Relaxed structures: P-3m1 ThCu2P2(0001) on P21/m HfS3(001)

5 cells of ThCu2P2(0001) on 4 of HfS3(001), with [1-100] along [010]; the film is strained by +3.7% and +2.0% in the plane and −1.5% along its normal. The learned potential PET-MAD placed the film on the substrate, for up to three pairs of terminations. DFT then relaxed up to 6 Å on each side of the interface, with the rest of the substrate held and the rest of the film rigid, and the same atoms of each slab alone.

The interface (40 Cu, 24 Hf, 40 P, 72 S and 20 Th atoms), relaxed in r2SCAN+rVV10:
196
Lattice="-7.1818 0 0 -3.5909 -10.1914 0 0 0 64" pbc="T T F"
S -9.88 -8.275 7.317
S -6.289 -8.275 7.317
S -6.282 -5.255 7.307
S -2.692 -5.255 7.307
S -6.289 -3.179 7.317
S -2.698 -3.179 7.317
S -6.282 -0.159 7.307
S -2.692 -0.159 7.307
Hf -8.081 -9.314 8.866
Hf -4.49 -9.314 8.866
Hf -8.081 -4.219 8.866
Hf -4.49 -4.219 8.866
S -8.081 -6.766 9.766
S -4.49 -6.766 9.766
S -4.49 -1.671 9.766
S -0.899 -1.671 9.766
S -9.876 -9.317 10.714
S -6.285 -9.317 10.714
S -6.285 -4.221 10.714
S -2.694 -4.221 10.714
Hf -6.284 -6.768 11.611
Hf -2.693 -6.768 11.611
Hf -6.284 -1.672 11.611
Hf -2.693 -1.672 11.611
S -8.079 -7.812 13.157
S -4.489 -7.812 13.157
S -8.079 -5.739 13.172
S -4.489 -5.739 13.172
S -8.079 -2.716 13.157
S -4.489 -2.716 13.157
S -4.489 -0.643 13.172
S -0.898 -0.643 13.172
S -9.875 -9.167 16.214
S -6.284 -9.167 16.214
S -6.284 -7.094 16.23
S -2.693 -7.094 16.23
S -6.284 -4.071 16.214
S -2.693 -4.071 16.214
S -6.284 -1.998 16.23
S -2.693 -1.998 16.23
Hf -8.079 -8.138 17.775
Hf -4.489 -8.138 17.775
Hf -8.079 -3.042 17.775
Hf -4.489 -3.042 17.775
S -8.079 -5.589 18.677
S -4.489 -5.589 18.677
S -4.489 -0.493 18.677
S -0.898 -0.493 18.677
S -9.875 -8.138 19.628
S -6.284 -8.138 19.628
S -6.284 -3.043 19.628
S -2.693 -3.043 19.628
Hf -6.284 -5.589 20.53
Hf -2.693 -5.589 20.53
Hf -6.284 -0.494 20.53
Hf -2.693 -0.494 20.53
S -8.079 -9.656 22.09
S -4.489 -9.656 22.09
S -8.08 -6.633 22.075
S -4.489 -6.633 22.075
S -8.079 -4.561 22.09
S -4.489 -4.561 22.09
S -4.489 -1.538 22.075
S -0.898 -1.538 22.075
S -9.875 -7.988 25.133
S -6.284 -7.988 25.133
S -6.284 -5.915 25.148
S -2.693 -5.915 25.148
S -6.284 -2.892 25.133
S -2.693 -2.892 25.133
S -6.284 -0.819 25.148
S -2.693 -0.819 25.148
Hf -8.079 -6.959 26.694
Hf -4.489 -6.959 26.694
Hf -4.489 -1.863 26.694
Hf -0.898 -1.863 26.694
S -8.085 -9.515 27.598
S -4.489 -9.494 27.597
S -8.085 -4.402 27.596
S -4.489 -4.424 27.596
S -6.287 -1.866 28.544
S -2.696 -1.862 28.544
S -6.271 -6.96 28.565
S -2.709 -6.96 28.565
Hf -6.294 -9.507 29.443
Hf -6.294 -4.412 29.441
Hf -2.7 -4.394 29.449
Hf -9.882 -9.524 29.451
S -8.088 -5.486 30.946
S -4.52 -3.265 30.855
S -0.927 -0.464 30.856
S -8.089 -8.437 30.956
S -4.475 -8.591 31.137
S -4.471 -5.328 31.138
S -8.062 -3.412 31.124
S -4.47 -0.32 31.121
Cu -7.874 -2.936 33.533
Cu -4.283 -0.83 33.534
Cu -4.285 -8.966 33.609
Cu -4.284 -4.996 33.604
Cu -7.869 -6.984 33.68
P -3.094 -2.905 34.012
P -6.685 -0.864 34.011
P -6.667 -9.01 34.074
P -3.059 -6.981 34.077
P -6.668 -4.953 34.07
Th -9.064 -9.033 35.737
Th -1.882 -4.93 35.735
Th -5.47 -2.897 35.704
Th -1.879 -0.875 35.705
Th -5.462 -6.981 35.763
P -4.26 -9.034 37.434
P -7.854 -6.983 37.433
P -4.26 -4.931 37.434
P -7.845 -2.9 37.427
P -4.255 -0.875 37.427
Cu -6.647 -9.034 38.034
Cu -3.053 -6.983 38.037
Cu -6.647 -4.933 38.034
Cu -3.054 -2.899 38.028
Cu -6.645 -0.877 38.028
Cu -4.355 -9.009 39.782
Cu -7.946 -6.97 39.782
Cu -4.355 -4.932 39.782
Cu -7.946 -2.894 39.782
Cu -4.355 -0.856 39.782
P -6.747 -9.008 40.393
P -3.156 -6.97 40.393
P -6.747 -4.931 40.393
P -3.156 -2.893 40.393
P -6.747 -0.855 40.393
Th -9.134 -9.006 42.09
Th -5.543 -6.968 42.09
Th -1.952 -4.93 42.09
Th -5.543 -2.892 42.09
Th -1.952 -0.853 42.09
P -4.34 -9.009 43.783
P -7.931 -6.971 43.783
P -4.34 -4.933 43.783
P -7.931 -2.894 43.783
P -4.34 -0.856 43.783
Cu -6.738 -9.01 44.394
Cu -3.147 -6.972 44.394
Cu -6.738 -4.934 44.394
Cu -3.147 -2.896 44.394
Cu -6.738 -0.857 44.394
Cu -4.355 -9.009 46.159
Cu -7.946 -6.97 46.159
Cu -4.355 -4.932 46.159
Cu -7.946 -2.894 46.159
Cu -4.355 -0.856 46.159
P -6.747 -9.008 46.77
P -3.156 -6.97 46.77
P -6.747 -4.931 46.77
P -3.156 -2.893 46.77
P -6.747 -0.855 46.77
Th -9.134 -9.006 48.466
Th -5.543 -6.968 48.466
Th -1.952 -4.93 48.466
Th -5.543 -2.892 48.466
Th -1.952 -0.853 48.466
P -4.34 -9.009 50.16
P -7.931 -6.971 50.16
P -4.34 -4.933 50.16
P -7.931 -2.894 50.16
P -4.34 -0.856 50.16
Cu -6.738 -9.01 50.771
Cu -3.147 -6.972 50.771
Cu -6.738 -4.934 50.771
Cu -3.147 -2.896 50.771
Cu -6.738 -0.857 50.771
Cu -4.355 -9.009 52.535
Cu -7.946 -6.97 52.535
Cu -4.355 -4.932 52.535
Cu -7.946 -2.894 52.535
Cu -4.355 -0.856 52.535
P -6.742 -9.008 53.173
P -3.151 -6.969 53.173
P -6.742 -4.931 53.173
P -3.151 -2.893 53.173
P -6.742 -0.854 53.173
Th -9.125 -9.007 54.857
Th -5.534 -6.968 54.857
Th -1.943 -4.93 54.857
Th -5.534 -2.892 54.857
Th -1.943 -0.854 54.857
P -4.335 -9.009 56.577
P -7.926 -6.97 56.577
P -4.335 -4.932 56.577
P -7.926 -2.894 56.577
P -4.335 -0.855 56.577
Cu -6.729 -9.009 56.773
Cu -3.139 -6.971 56.773
Cu -6.729 -4.933 56.773
Cu -3.139 -2.894 56.773
Cu -6.729 -0.856 56.773

The strained slab of P-3m1 ThCu2P2(0001) alone (40 Cu, 40 P and 20 Th atoms), relaxed in r2SCAN+rVV10:
100
Lattice="-7.1818 0 0 -3.5909 -10.1914 0 0 0 36" pbc="T T F"
Cu -4.263 -9.033 6.465
Cu -7.854 -6.995 6.465
Cu -4.263 -4.957 6.465
Cu -7.854 -2.918 6.465
Cu -4.263 -0.88 6.465
P -6.652 -9.033 6.718
P -3.061 -6.995 6.718
P -6.652 -4.956 6.718
P -3.061 -2.918 6.718
P -6.652 -0.88 6.718
Th -9.043 -9.034 8.453
Th -5.452 -6.995 8.453
Th -1.861 -4.957 8.453
Th -5.452 -2.919 8.453
Th -1.861 -0.88 8.453
P -4.258 -9.034 10.151
P -7.849 -6.996 10.151
P -4.258 -4.957 10.151
P -7.849 -2.919 10.151
P -4.258 -0.881 10.151
Cu -6.673 -9.034 10.755
Cu -3.082 -6.995 10.755
Cu -6.673 -4.957 10.755
Cu -3.082 -2.919 10.755
Cu -6.673 -0.88 10.755
Cu -3.841 -9.036 12.482
Cu -7.432 -6.998 12.482
Cu -3.841 -4.96 12.482
Cu -7.432 -2.921 12.482
Cu -3.841 -0.883 12.482
P -6.233 -9.035 13.093
P -2.642 -6.997 13.093
P -6.233 -4.959 13.093
P -2.642 -2.921 13.093
P -6.233 -0.882 13.093
Th -8.62 -9.034 14.789
Th -5.029 -6.995 14.789
Th -8.62 -4.957 14.789
Th -5.029 -2.919 14.789
Th -1.438 -0.881 14.789
P -3.826 -9.037 16.483
P -7.417 -6.998 16.483
P -3.826 -4.96 16.483
P -7.417 -2.922 16.483
P -3.826 -0.883 16.483
Cu -6.224 -9.038 17.094
Cu -2.634 -6.999 17.094
Cu -6.224 -4.961 17.094
Cu -2.634 -2.923 17.094
Cu -6.224 -0.885 17.094
Cu -3.841 -9.036 18.858
Cu -7.432 -6.998 18.858
Cu -3.841 -4.96 18.858
Cu -7.432 -2.921 18.858
Cu -3.841 -0.883 18.858
P -6.233 -9.035 19.469
P -2.642 -6.997 19.469
P -6.233 -4.959 19.469
P -2.642 -2.921 19.469
P -6.233 -0.882 19.469
Th -8.62 -9.034 21.166
Th -5.029 -6.995 21.166
Th -8.62 -4.957 21.166
Th -5.029 -2.919 21.166
Th -1.438 -0.881 21.166
P -3.826 -9.037 22.86
P -7.417 -6.998 22.86
P -3.826 -4.96 22.86
P -7.417 -2.922 22.86
P -3.826 -0.883 22.86
Cu -6.224 -9.038 23.47
Cu -2.634 -6.999 23.47
Cu -6.224 -4.961 23.47
Cu -2.634 -2.923 23.47
Cu -6.224 -0.885 23.47
Cu -3.841 -9.036 25.235
Cu -7.432 -6.998 25.235
Cu -3.841 -4.96 25.235
Cu -7.432 -2.921 25.235
Cu -3.841 -0.883 25.235
P -6.228 -9.035 25.873
P -2.637 -6.997 25.873
P -6.228 -4.958 25.873
P -2.637 -2.92 25.873
P -6.228 -0.882 25.873
Th -8.611 -9.034 27.556
Th -5.02 -6.996 27.556
Th -8.611 -4.958 27.556
Th -5.02 -2.919 27.556
Th -1.43 -0.881 27.556
P -3.821 -9.036 29.277
P -7.412 -6.998 29.277
P -3.821 -4.96 29.277
P -7.412 -2.921 29.277
P -3.821 -0.883 29.277
Cu -6.216 -9.037 29.473
Cu -2.625 -6.998 29.473
Cu -6.216 -4.96 29.473
Cu -2.625 -2.922 29.473
Cu -6.216 -0.884 29.473
